Relaxed structures: HfNI on BiITe

In the stack, the two sheets are strained by up to about 3% to share a cell.

The stack (Bi3Hf8I11N8Te3), relaxed in r2SCAN+rVV10:
33
Lattice="7.4595 0 0 3.7298 6.4601 0 0 0 28.4967" pbc="T T F"
I 2.485 0.002 6.977
I 6.215 2.151 6.978
I 2.489 4.306 6.977
Bi 7.459 0.001 9.075
Bi 3.73 2.152 9.074
Bi 7.46 4.307 9.074
Te 8.697 2.159 10.815
Te 4.983 4.305 10.808
Te 8.699 6.455 10.818
I 2.181 1.24 14.602
I 5.909 1.253 14.595
I 4.03 4.479 14.611
I 7.768 4.475 14.586
Hf 4.04 2.323 16.785
Hf 7.769 2.323 16.784
Hf 5.905 5.554 16.785
Hf 9.634 5.553 16.785
N 0.31 0.171 17.175
N 4.041 0.169 17.174
N 2.173 3.399 17.175
N 5.905 3.401 17.174
N 4.04 2.324 18.9
N 7.769 2.324 18.901
N 5.905 5.554 18.901
N 9.635 5.553 18.901
Hf 0.31 0.17 19.292
Hf 4.04 0.17 19.291
Hf 2.174 3.4 19.291
Hf 5.905 3.4 19.291
I 2.175 1.247 21.473
I 5.905 1.247 21.473
I 4.04 4.477 21.473
I 7.77 4.477 21.473
